Relaxed point defects in CdCa3O4 (Pm-3m)

Each is one defect in a periodic cell, named by the atoms that it adds and removes. Nearby atoms may have rearranged, and its site needn't be the most stable one. Unless it was free, the lattice is the bulk crystal's, which may come from another functional.

O in place of one Cd atom (Ca24Cd7O33, charge -4), relaxed in r2SCAN:
64
Lattice="9.5374 0 0 0 9.5374 0 0 0 9.5374" pbc="T T T"
Ca 2.208 2.202 0.003
O 0.792 0.78 0.76
Ca 2.196 0.001 2.184
Ca 0.014 2.193 2.185
Ca 4.746 2.349 2.354
O 2.447 2.437 2.439
O 7.133 2.356 2.358
Ca 2.354 4.735 2.355
Ca 7.156 4.733 2.354
O 4.761 4.758 2.403
O 9.52 4.778 2.428
O 2.36 7.124 2.358
O 7.12 7.116 2.371
Ca 4.738 7.152 2.356
Ca 9.516 7.184 2.367
O 4.781 9.515 2.428
Ca 7.188 9.511 2.364
O 9.367 9.365 2.872
Ca 2.352 2.348 4.736
Ca 7.158 2.352 4.736
Cd 4.747 4.74 4.744
Cd 9.527 4.726 4.732
Ca 2.357 7.154 4.736
Cd 4.735 9.521 4.732
O 4.761 2.397 4.76
O 9.519 2.423 4.781
O 2.404 4.759 4.761
O 7.1 4.751 4.753
O 9.525 7.034 4.797
O 4.756 7.094 4.755
Ca 7.155 7.151 4.752
O 2.431 9.515 4.78
O 7.041 9.52 4.796
Cd 0 9.532 4.917
O 9.525 4.796 7.037
O 4.8 9.521 7.036
O 9.522 9.519 7.047
O 2.359 2.355 7.127
O 7.117 2.366 7.118
O 4.755 4.751 7.096
O 2.373 7.114 7.118
O 7.145 7.138 7.142
Ca 4.736 2.351 7.152
Ca 9.514 2.359 7.192
Ca 2.356 4.733 7.153
Ca 7.155 4.747 7.154
Ca 4.755 7.152 7.155
Ca 9.535 7.168 7.17
Ca 2.362 9.511 7.192
Ca 7.172 9.527 7.168
O 9.355 2.885 9.366
O 2.892 9.352 9.364
O 4.777 2.423 9.518
Ca 7.184 2.362 9.514
Cd 4.735 4.727 9.525
O 2.43 4.774 9.519
O 7.038 4.797 9.523
Cd 0 4.925 9.534
O 4.802 7.031 9.525
O 9.526 7.053 9.524
Ca 2.368 7.182 9.514
Ca 7.173 7.168 9.532
Cd 4.932 9.529 9.533
O 7.061 9.521 9.522

O in place of one Cd atom (Ca24Cd7O33, charge -1, atomic moments summing to 0.9 μB), loosely relaxed in r2SCAN:
64
Lattice="9.5374 0 0 0 9.5374 0 0 0 9.5374" pbc="T T T"
Ca 7.21 2.291 0.001
O 2.396 4.73 0.002
O 7.142 4.733 0
Cd 0.003 4.919 0.024
O 0 7.089 0.001
O 9.484 1.349 0.356
Ca 2.34 9.516 2.337
Ca 7.204 9.521 2.336
Ca 9.536 2.343 2.421
O 2.383 2.361 2.374
Ca 4.769 2.355 2.365
O 7.15 2.368 2.386
O 0.001 4.745 2.395
Ca 2.386 4.741 2.371
O 4.77 4.742 2.392
Ca 7.155 4.745 2.369
O 2.384 7.131 2.377
Ca 4.771 7.129 2.375
O 7.157 7.134 2.38
Ca 0.002 7.164 2.36
O 4.773 9.51 2.434
O 0.004 9.491 2.657
O 0.002 2.425 4.749
Ca 2.404 2.356 4.756
O 4.769 2.374 4.761
Ca 7.134 2.356 4.762
O 2.402 4.737 4.769
Cd 4.771 4.732 4.766
O 7.14 4.738 4.766
Cd 0.002 4.754 4.77
O 0 7.06 4.768
Ca 2.388 7.119 4.763
O 4.77 7.088 4.765
Ca 7.154 7.12 4.766
Cd 0.002 9.471 4.782
O 2.446 9.509 4.762
Cd 4.771 9.494 4.758
O 7.097 9.507 4.758
O 0.005 9.5 6.921
Ca 0.006 2.311 7.059
O 2.388 2.336 7.14
O 7.162 2.335 7.146
O 0.001 4.74 7.141
O 4.769 4.731 7.136
O 2.384 7.122 7.148
O 4.77 9.5 7.084
Ca 4.774 2.349 7.16
Ca 2.371 4.729 7.17
Ca 7.168 4.727 7.167
Ca 4.769 7.113 7.153
O 7.155 7.122 7.152
Ca 0 7.158 7.182
Ca 2.361 9.501 7.177
Ca 7.18 9.5 7.176
O 0.014 2.723 9.308
Ca 2.335 2.284 9.53
O 4.769 2.396 9.529
Cd 4.77 4.725 9.532
O 4.771 7.055 9.534
Ca 2.365 7.159 9.531
Ca 7.176 7.155 9.536
O 2.632 9.487 9.524
Cd 4.771 9.488 9.53
O 6.909 9.488 9.525

O in place of one Cd atom (Ca24Cd7O33, charge -3, atomic moments summing to 0.9 μB), loosely relaxed in r2SCAN:
64
Lattice="9.5374 0 0 0 9.5374 0 0 0 9.5374" pbc="T T T"
O 0.46 0.943 0.601
Ca 2.208 0.011 2.213
Ca 9.517 2.302 2.302
Ca 7.218 9.509 2.341
Ca 4.748 2.34 2.357
O 2.406 2.394 2.405
O 7.139 2.357 2.371
Ca 2.374 4.741 2.359
Ca 7.148 4.74 2.357
O 4.764 4.751 2.399
O 9.53 4.755 2.432
O 2.379 7.137 2.37
O 7.145 7.122 2.375
Ca 9.535 7.145 2.371
Ca 4.759 7.157 2.36
O 4.773 9.515 2.431
O 9.483 9.391 2.757
Ca 2.374 2.342 4.748
Cd 4.755 4.732 4.747
Cd 4.752 9.511 4.741
Ca 7.153 2.348 4.754
O 4.767 2.385 4.762
O 9.53 2.418 4.766
O 2.407 4.749 4.756
O 7.11 4.744 4.756
Cd 9.532 4.737 4.756
O 9.528 7.047 4.786
O 4.76 7.088 4.754
Ca 7.154 7.14 4.756
Ca 2.366 7.153 4.751
O 2.442 9.515 4.762
O 7.073 9.513 4.774
Cd 0.003 9.507 4.85
O 9.527 9.516 6.993
O 2.376 2.351 7.14
O 7.141 2.355 7.133
Ca 2.362 4.736 7.148
O 4.76 4.742 7.102
O 9.53 4.785 7.065
O 2.382 7.122 7.139
Ca 4.762 7.136 7.147
O 7.145 7.128 7.141
O 4.777 9.51 7.065
Ca 4.759 2.347 7.16
Ca 9.531 2.341 7.168
Ca 7.16 4.739 7.158
Ca 9.534 7.175 7.173
Ca 2.354 9.508 7.19
Ca 7.173 9.514 7.173
O 9.442 2.848 9.388
Ca 2.244 2.257 9.528
Ca 7.217 2.326 9.524
O 4.773 2.412 9.524
Cd 4.758 4.726 9.524
O 2.439 4.752 9.523
O 7.074 4.778 9.527
Cd 0.003 4.925 9.527
O 4.786 7.045 9.522
O 0.001 7.065 9.535
Ca 2.375 7.154 9.528
Ca 7.175 7.173 9.529
O 2.738 9.416 9.466
Cd 4.842 9.514 9.535
O 6.985 9.508 9.519

Ca in place of one O atom (Ca25Cd8O31, charge +2), relaxed in r2SCAN:
64
Lattice="9.5374 0 0 0 9.5374 0 0 0 9.5374" pbc="T T T"
Cd 0.313 0.006 0.008
O 7.473 0.002 0.007
O 4.725 2.282 0.009
Ca 2.329 2.471 0.015
Ca 7.235 2.457 0.004
O 9.53 2.512 0.004
O 2.462 4.681 0.017
Cd 4.769 4.743 0.021
Cd 9.409 4.723 0.025
O 7.04 4.781 0.01
O 9.447 6.954 0.032
Ca 7.155 7.145 0.016
O 4.7 7.349 0.013
Ca 2.103 6.776 0.172
Cd 5.407 0.237 0.355
O 4.743 0.011 2.4
O 2.371 2.381 2.377
Ca 4.75 2.424 2.433
O 7.126 2.371 2.377
Ca 9.519 2.402 2.404
O 4.74 4.784 2.367
Ca 7.127 4.778 2.411
O 9.527 4.776 2.432
O 2.351 7.146 2.391
Ca 9.482 7.145 2.441
Ca 4.748 7.159 2.403
O 7.121 7.175 2.396
O 0.004 0.001 2.507
Ca 2.341 0.011 2.464
Ca 7.26 0 2.493
Ca 2.366 4.735 2.462
O 2.434 0.016 4.661
Cd 9.405 0.018 4.72
Ca 2.366 2.466 4.729
Cd 4.765 0.018 4.785
O 7.057 0.007 4.792
O 4.737 2.4 4.785
Ca 7.123 2.409 4.785
O 9.527 2.43 4.781
O 2.41 4.804 4.806
Cd 4.763 4.762 4.764
O 7.09 4.78 4.783
Cd 9.495 4.784 4.787
Ca 2.365 7.149 4.761
Ca 7.141 7.147 4.773
O 9.532 7.138 4.802
O 4.74 7.158 4.768
Ca 2.053 0.185 6.732
O 9.422 0.029 6.957
Ca 4.846 7.042 7.044
Ca 2.36 4.76 7.149
O 9.53 4.8 7.144
O 4.682 0.006 7.186
Ca 7.134 0.013 7.152
O 2.343 2.386 7.154
Ca 4.742 2.387 7.159
O 7.113 2.395 7.179
Ca 9.468 2.442 7.152
O 4.735 4.764 7.2
Ca 7.137 4.767 7.151
O 7.125 7.158 7.167
Ca 9.483 7.17 7.174
O 2.395 7.312 7.304
Ca 3.371 8.781 8.678

Ca in place of one O atom (Ca25Cd8O31, charge +4), relaxed in r2SCAN:
64
Lattice="9.5374 0 0 0 9.5374 0 0 0 9.5374" pbc="T T T"
O 0.003 2.333 0.005
Ca 7.199 2.399 0.001
Ca 2.284 2.579 0.031
Cd 4.779 4.814 0.015
O 7.083 4.762 0.007
Cd 9.453 4.76 0.007
Ca 7.196 7.128 -0.001
O 0.014 7.193 0.014
O 4.58 7.584 0.001
Ca 2.275 6.89 0.066
Cd 5.462 9.535 0.694
O 0.083 0.001 2.294
O 4.741 4.765 2.266
O 9.525 4.77 2.32
O 7.114 2.338 2.364
O 2.368 2.378 2.356
Ca 4.739 2.41 2.436
Ca 9.529 2.409 2.399
Ca 2.359 4.76 2.433
Ca 7.136 4.768 2.396
Ca 9.528 7.13 2.406
O 2.376 7.164 2.357
O 7.127 7.195 2.372
Ca 2.38 0.006 2.454
Ca 4.752 7.121 2.451
O 4.722 9.53 2.644
Ca 7.361 9.536 2.579
O 2.266 0.005 4.58
Cd 9.449 0.004 4.707
Ca 2.361 2.451 4.72
Ca 2.369 7.126 4.734
Cd 4.812 0.003 4.805
O 7.189 0.002 4.82
Ca 7.127 2.413 4.796
O 9.526 2.381 4.78
O 4.73 2.467 4.785
O 2.343 4.788 4.8
Cd 4.769 4.762 4.78
O 7.145 4.77 4.773
Cd 9.494 4.777 4.779
O 4.738 7.064 4.787
Ca 7.144 7.126 4.793
O 0.001 7.168 4.79
Ca 2.059 0.077 6.629
O 4.689 9.533 6.979
Ca 4.751 2.392 7.145
Ca 2.358 4.74 7.137
Ca 4.782 7.105 7.102
Ca 7.122 0 7.156
O 9.479 0.016 7.208
O 2.356 2.273 7.212
O 7.103 2.389 7.191
Ca 9.471 2.414 7.154
O 0.006 4.785 7.229
Ca 7.135 4.767 7.155
O 7.118 7.15 7.184
Ca 9.5 7.159 7.167
O 4.72 4.765 7.296
O 2.4 7.424 7.31
Ca 3.48 9.361 8.656
O 4.472 1.804 9.51
O 2.422 4.744 9.533
O 7.366 9.531 9.502
Cd 9.522 9.532 9.529

Ca in place of one O atom (Ca25Cd8O31, charge +3, atomic moments summing to 0.5 μB), relaxed in r2SCAN:
64
Lattice="9.5374 0 0 0 9.5374 0 0 0 9.5374" pbc="T T T"
O 9.514 2.447 0.003
Ca 2.277 2.553 0.025
Cd 4.768 4.816 0.007
O 7.051 4.763 0.007
Cd 9.448 4.761 0.011
O 9.519 7.081 0.013
O 4.626 7.568 0.001
Ca 2.252 6.92 0.063
Cd 5.545 0.009 0.662
O 4.738 4.765 2.278
O 0.055 0 2.408
O 7.105 2.338 2.363
O 2.36 2.387 2.362
Ca 4.729 2.404 2.424
Ca 9.519 2.409 2.4
Ca 2.355 4.762 2.429
Ca 7.128 4.766 2.4
O 9.516 4.77 2.373
Ca 4.743 7.128 2.438
Ca 9.519 7.129 2.41
O 2.367 7.156 2.366
O 7.119 7.191 2.375
Ca 2.356 0.007 2.456
O 4.719 9.529 2.589
Ca 7.365 9.533 2.601
O 2.318 0.005 4.623
Cd 9.451 0.005 4.736
Ca 2.355 2.443 4.728
Ca 2.362 7.127 4.742
Cd 4.782 0.005 4.79
O 7.149 0 4.825
O 4.727 2.449 4.773
Ca 7.117 2.411 4.793
O 9.515 2.408 4.777
O 2.372 4.786 4.795
Cd 4.753 4.762 4.773
O 7.107 4.769 4.774
Cd 9.489 4.774 4.782
O 4.734 7.081 4.775
Ca 7.133 7.127 4.792
O 9.528 7.14 4.788
Ca 2.061 0.065 6.69
O 4.682 9.535 6.986
O 9.441 0.012 7.089
Ca 4.741 2.389 7.136
Ca 9.465 2.414 7.149
Ca 2.351 4.752 7.137
Ca 4.771 7.112 7.094
Ca 7.117 0 7.155
O 2.348 2.3 7.195
O 7.094 2.391 7.185
Ca 7.124 4.767 7.151
O 9.53 4.783 7.185
O 7.109 7.147 7.181
Ca 9.488 7.154 7.161
O 4.717 4.766 7.271
O 2.394 7.371 7.287
Ca 3.521 9.364 8.724
O 4.532 1.837 9.508
Ca 7.208 2.409 9.532
O 2.445 4.749 9.534
Ca 7.204 7.124 9.536
Cd 0.153 9.536 9.529
O 7.476 9.531 9.507

Cd in place of one O atom (Ca24Cd9O31, charge +2), loosely relaxed in r2SCAN:
64
Lattice="9.5374 0 0 0 9.5374 0 0 0 9.5374" pbc="T T T"
O 9.503 2.362 0.014
Cd 9.509 4.748 0.007
O 7.186 4.783 -0.001
O 4.803 7.07 0.005
Ca 7.14 7.137 0.003
O 0.142 7.313 0.006
Ca 2.557 6.73 0.089
Cd 8.983 0.176 0.178
O 9.502 0.014 2.364
O 2.381 2.361 2.362
Ca 4.77 2.382 2.382
O 7.151 2.375 2.375
Ca 9.53 2.4 2.4
Ca 2.382 4.724 2.431
O 0.01 4.78 2.366
O 4.766 4.759 2.38
Ca 7.165 4.775 2.398
O 2.407 7.121 2.378
Ca 4.79 7.134 2.4
Ca 0.018 7.164 2.374
O 7.169 7.163 2.383
Ca 2.385 9.532 2.44
O 4.729 9.526 2.385
Ca 7.07 9.533 2.441
O 2.344 9.53 4.623
Cd 9.509 0.007 4.748
Ca 2.383 2.432 4.724
Ca 2.391 7.116 4.748
Cd 4.85 9.532 4.709
O 7.186 0 4.782
O 0.011 2.367 4.78
O 4.767 2.378 4.759
Ca 7.165 2.399 4.775
O 2.371 4.772 4.772
Cd 4.807 4.767 4.766
O 7.188 4.771 4.77
Cd 9.531 4.786 4.786
Ca 7.18 7.141 4.782
O 0.025 7.191 4.779
O 4.772 7.152 4.771
Ca 2.56 0.091 6.728
O 4.803 0.005 7.069
Ca 7.138 0.005 7.136
O 2.407 2.378 7.123
Ca 4.79 2.401 7.135
Ca 2.392 4.748 7.116
O 4.773 4.771 7.149
Ca 7.181 4.783 7.14
Ca 4.786 7.147 7.148
Ca 0.017 2.376 7.163
O 7.169 2.384 7.163
O 0.026 4.78 7.191
Ca 0.03 7.169 7.167
O 2.411 7.24 7.241
O 7.18 7.171 7.17
O 0.144 0.007 7.312
Cd 1.773 9.096 9.09
Ca 2.385 2.443 9.532
O 4.729 2.385 9.526
Ca 7.071 2.442 9.533
O 2.347 4.625 9.532
Cd 4.848 4.711 9.532
Cd 4.636 9.514 9.514
O 6.891 9.533 9.533

Cd in place of one O atom (Ca24Cd9O31, charge +4), loosely relaxed in r2SCAN:
64
Lattice="9.5374 0 0 0 9.5374 0 0 0 9.5374" pbc="T T T"
O 0.039 2.458 0
Ca 2.401 2.454 0
O 2.421 4.644 0.002
Cd 4.848 4.715 0.004
Cd 9.517 4.757 0.005
O 0.076 7.077 0.034
Ca 7.171 7.147 0.008
O 4.805 7.235 0.011
Ca 2.626 6.762 0.157
Cd 9.063 0.467 0.475
O 4.733 0.001 2.33
O 4.764 4.774 2.33
O 2.384 2.351 2.353
Ca 4.779 2.391 2.395
O 7.182 2.356 2.355
Ca 2.398 4.728 2.444
O 0.021 4.788 2.367
Ca 7.156 4.775 2.394
Ca 0.008 7.141 2.404
Ca 4.81 7.147 2.413
O 2.41 7.161 2.374
O 7.168 7.169 2.384
O 0.04 0.001 2.466
Ca 0.012 2.485 2.482
Ca 2.405 9.535 2.456
Ca 7.061 9.524 2.479
O 2.418 0.002 4.646
Cd 4.851 0.008 4.719
Ca 2.399 2.447 4.731
Cd 9.525 4.737 4.735
O 0.022 7.147 4.735
Ca 2.4 7.137 4.73
Cd 9.521 0.006 4.759
O 0.021 2.38 4.786
O 4.765 2.371 4.773
Ca 7.157 2.397 4.775
O 2.406 4.794 4.793
Cd 4.8 4.777 4.773
O 7.155 4.772 4.772
Ca 7.132 7.141 4.752
O 4.756 7.18 4.788
O 7.172 9.536 4.786
Ca 2.626 0.157 6.762
Ca 9.41 6.945 6.949
O 0.075 0.029 7.073
Ca 7.174 0.006 7.143
Ca 0.007 2.4 7.14
Ca 4.81 2.413 7.143
Ca 2.4 4.728 7.139
Ca 7.132 4.75 7.144
O 4.813 0.014 7.174
O 2.409 2.374 7.163
O 7.167 2.384 7.171
O 0.022 4.732 7.162
O 4.755 4.791 7.214
Ca 4.807 7.167 7.162
O 7.166 7.153 7.156
O 2.35 7.346 7.346
Cd 1.101 8.633 8.628
O 7.092 0 9.535
O 4.726 2.293 9.536
Ca 7.064 2.477 9.525
O 7.166 4.788 9.536
Cd 4.869 9.536 9.529

Cd in place of one O atom (Ca24Cd9O31, charge +3, atomic moments summing to 0.6 μB), loosely relaxed in r2SCAN:
64
Lattice="9.5374 0 0 0 9.5374 0 0 0 9.5374" pbc="T T T"
O 7.043 0.003 0.001
O 9.528 2.467 0.011
Cd 4.842 4.703 -0.001
O 7.159 4.788 0
Cd 9.517 4.778 0.002
Ca 7.178 7.15 0.004
O 4.816 7.178 0.009
Ca 2.627 6.734 0.155
Cd 9.059 0.408 0.411
O 2.376 2.349 2.35
O 4.761 4.768 2.347
O 4.724 9.53 2.321
Ca 4.767 2.385 2.386
O 7.167 2.364 2.363
Ca 2.389 4.715 2.439
O 0.012 4.793 2.384
Ca 7.152 4.776 2.397
O 2.406 7.134 2.382
Ca 4.804 7.142 2.411
Ca 0.01 7.152 2.393
O 7.168 7.166 2.385
Ca 2.38 9.525 2.416
O 9.529 0.013 2.47
Ca 0.005 2.47 2.466
Ca 7.064 9.525 2.468
O 2.405 9.535 4.618
Ca 2.391 2.44 4.716
Ca 2.395 7.135 4.738
Cd 4.843 9.536 4.703
O 7.16 0 4.786
Cd 9.518 0.003 4.778
O 0.013 2.39 4.79
O 4.762 2.356 4.768
Ca 7.154 2.398 4.776
O 2.411 4.785 4.785
Cd 4.794 4.773 4.772
O 7.141 4.77 4.77
Cd 9.519 4.766 4.765
O 0.02 7.149 4.761
Ca 7.152 7.141 4.766
O 4.762 7.182 4.782
Ca 2.628 0.155 6.731
Ca 7.179 0.004 7.148
O 2.406 2.382 7.135
Ca 4.804 2.412 7.142
Ca 2.395 4.737 7.135
Ca 7.152 4.766 7.142
Ca 9.478 7.05 7.054
O 0.097 9.524 7.131
O 4.819 0.011 7.161
Ca 0.01 2.39 7.15
O 7.168 2.385 7.166
O 0.02 4.758 7.155
O 4.762 4.784 7.19
Ca 4.799 7.161 7.159
O 7.171 7.156 7.157
O 2.372 7.314 7.314
Cd 1.367 8.773 8.772
O 4.722 2.313 9.53
Ca 2.379 2.416 9.526
Ca 7.064 2.469 9.525
O 2.407 4.619 9.535
O 0.096 7.136 9.527
Cd 4.797 9.518 9.514

Cd in place of one O atom (Ca24Cd9O31, charge +1, atomic moments summing to 0.7 μB), relaxed in r2SCAN:
64
Lattice="9.5374 0 0 0 9.5374 0 0 0 9.5374" pbc="T T T"
O 6.903 0.003 0.002
O 9.478 2.478 0.013
Cd 9.5 4.783 -0.001
Ca 2.532 6.757 0.034
O 0.114 7.115 0
O 4.809 7.052 -0.001
Cd 8.985 0.222 0.226
O 2.375 2.359 2.359
Ca 4.764 2.383 2.383
O 7.143 2.376 2.375
Ca 9.522 2.412 2.412
Ca 2.385 4.733 2.425
O 0.013 4.779 2.403
O 4.767 4.758 2.383
Ca 7.164 4.776 2.397
O 2.406 7.136 2.351
Ca 4.789 7.135 2.39
Ca 0.015 7.163 2.374
O 7.167 7.163 2.379
O 4.735 9.529 2.4
O 9.476 0.013 2.479
Ca 2.388 9.534 2.487
Ca 7.064 9.532 2.459
O 2.396 9.528 4.645
Ca 2.385 2.424 4.732
Ca 2.395 7.104 4.741
Cd 4.839 9.527 4.72
Cd 9.501 -0.001 4.783
O 0.013 2.401 4.779
O 4.767 2.382 4.758
Ca 7.164 2.398 4.775
O 2.406 4.762 4.763
Cd 4.805 4.762 4.762
O 7.164 4.769 4.769
Cd 9.533 4.78 4.78
O 0.029 7.145 4.771
O 4.777 7.14 4.764
Ca 7.183 7.139 4.776
O 7.157 9.536 4.784
Ca 2.538 0.035 6.752
O 4.811 0 7.05
O 0.119 0 7.116
Ca 7.152 -0.001 7.131
O 2.407 2.351 7.138
Ca 4.79 2.39 7.135
Ca 2.395 4.74 7.104
O 0.03 4.771 7.144
O 4.777 4.764 7.138
Ca 7.183 4.777 7.139
Ca 4.801 7.143 7.143
Ca 0.016 2.373 7.163
O 7.167 2.379 7.162
Ca 0.041 7.17 7.17
O 2.421 7.186 7.186
O 7.186 7.164 7.164
Cd 1.805 9.237 9.229
O 4.736 2.401 9.528
Ca 2.389 2.49 9.535
Ca 7.066 2.46 9.532
O 2.398 4.648 9.529
Cd 4.838 4.722 9.527
O 7.156 4.785 9.536
Ca 7.152 7.131 9.536
Cd 4.63 9.502 9.5

One Cd vacancy (Ca48Cd15O64, charge -2), relaxed in r2SCAN:
127
Lattice="9.5374 9.5374 0 9.5374 0 -9.5374 0 9.5374 -9.5374" pbc="T T T"
O 11.922 11.922 -16.69
O 14.306 14.306 -16.677
O 16.691 16.69 -16.691
O 9.537 9.537 -16.518
O 9.537 7.127 -14.295
Ca 7.157 7.157 -14.314
O 7.127 9.537 -14.295
Cd 9.537 9.537 -14.293
O 11.947 9.537 -14.295
O 9.537 11.947 -14.295
Ca 11.918 11.917 -14.314
O 14.306 11.935 -14.306
O 11.935 14.306 -14.306
Cd 14.306 14.306 -14.306
O 16.677 14.306 -14.306
O 14.306 16.677 -14.306
Ca 7.157 4.76 -11.917
O 9.537 4.779 -11.947
Ca 9.538 7.143 -11.931
Ca 4.761 7.157 -11.917
O 7.154 7.154 -11.92
O 11.921 7.154 -11.92
O 4.779 9.537 -11.947
Ca 7.143 9.537 -11.931
O 9.538 9.537 -11.92
Ca 11.932 9.538 -11.931
O 14.296 9.537 -11.947
O 7.154 11.92 -11.92
Ca 9.538 11.931 -11.931
O 11.921 11.921 -11.92
Ca 14.314 11.917 -11.917
O 16.691 11.921 -11.921
O 9.537 14.295 -11.947
Ca 11.917 14.314 -11.917
O 14.306 14.306 -11.934
O 11.922 16.691 -11.921
Ca 7.198 2.338 -9.537
O 9.538 2.556 -9.537
Cd 4.769 4.768 -9.537
O 7.128 4.779 -9.537
Cd 9.538 4.781 -9.537
O 11.948 4.779 -9.537
O 4.779 7.128 -9.537
Ca 7.143 7.143 -9.537
Ca 11.931 7.143 -9.537
O 14.296 7.127 -9.537
Ca 2.339 7.198 -9.537
O 9.537 7.154 -9.537
O 2.557 9.537 -9.537
Cd 4.782 9.538 -9.537
O 7.154 9.537 -9.537
Cd 9.538 9.537 -9.537
O 11.921 9.537 -9.537
Cd 14.293 9.537 -9.537
O 16.518 9.537 -9.537
O 4.779 11.948 -9.537
Ca 7.143 11.931 -9.537
O 9.538 11.92 -9.537
Ca 11.932 11.931 -9.537
O 14.296 11.947 -9.537
O 7.127 14.295 -9.537
Cd 9.537 14.293 -9.537
O 11.947 14.295 -9.537
O 9.537 16.518 -9.537
Ca 7.198 0 -7.198
Ca 9.538 2.339 -7.198
Ca 4.777 2.38 -7.157
O 7.154 2.384 -7.153
Ca 2.38 4.777 -7.157
Ca 7.157 4.761 -7.157
Ca 11.917 4.761 -7.157
Ca 0.001 7.198 -7.198
O 2.384 7.153 -7.153
Ca 4.761 7.157 -7.157
O 7.155 7.154 -7.154
O 11.921 7.154 -7.154
Ca 14.314 7.157 -7.157
Ca 2.339 9.538 -7.198
O 9.537 9.537 -7.154
Ca 4.762 11.918 -7.157
O 7.155 11.92 -7.154
O 11.921 11.92 -7.154
Ca 7.157 14.314 -7.157
O 4.768 4.769 -7.14
O 9.538 4.779 -7.127
Ca 9.538 7.143 -7.143
O 4.779 9.538 -7.127
Ca 7.143 9.537 -7.143
Ca 11.931 9.537 -7.143
O 14.296 9.537 -7.127
Ca 9.538 11.931 -7.143
O 9.537 14.295 -7.127
Cd 4.769 0 -4.768
Ca 2.38 2.38 -4.761
O 4.769 2.398 -4.768
Ca 7.157 2.38 -4.776
Cd 0 4.768 -4.768
O 2.398 4.768 -4.768
Cd 4.769 4.769 -4.769
O 7.14 4.768 -4.769
Cd 9.538 4.768 -4.768
O 4.768 7.14 -4.769
O 9.537 7.127 -4.779
Ca 2.38 7.157 -4.776
Ca 7.157 7.157 -4.761
Ca 11.917 7.157 -4.76
Cd 4.769 9.537 -4.768
O 7.128 9.537 -4.779
Cd 9.538 9.537 -4.781
O 11.948 9.537 -4.779
Ca 7.157 11.917 -4.76
O 9.537 11.947 -4.779
O 9.537 9.537 -2.556
O 2.384 2.384 -2.384
Ca 4.761 2.38 -2.38
Ca 2.38 4.761 -2.38
O 4.768 4.768 -2.398
Ca 7.157 4.776 -2.38
Ca 4.777 7.157 -2.38
O 7.153 7.153 -2.384
Ca 2.339 0.001 -2.339
Ca 0 2.339 -2.339
Ca 9.537 7.198 -2.339
Ca 7.198 9.537 -2.339
Ca 2.339 2.339 0.001
Cd 4.769 4.768 0
Ca 7.198 7.198 0
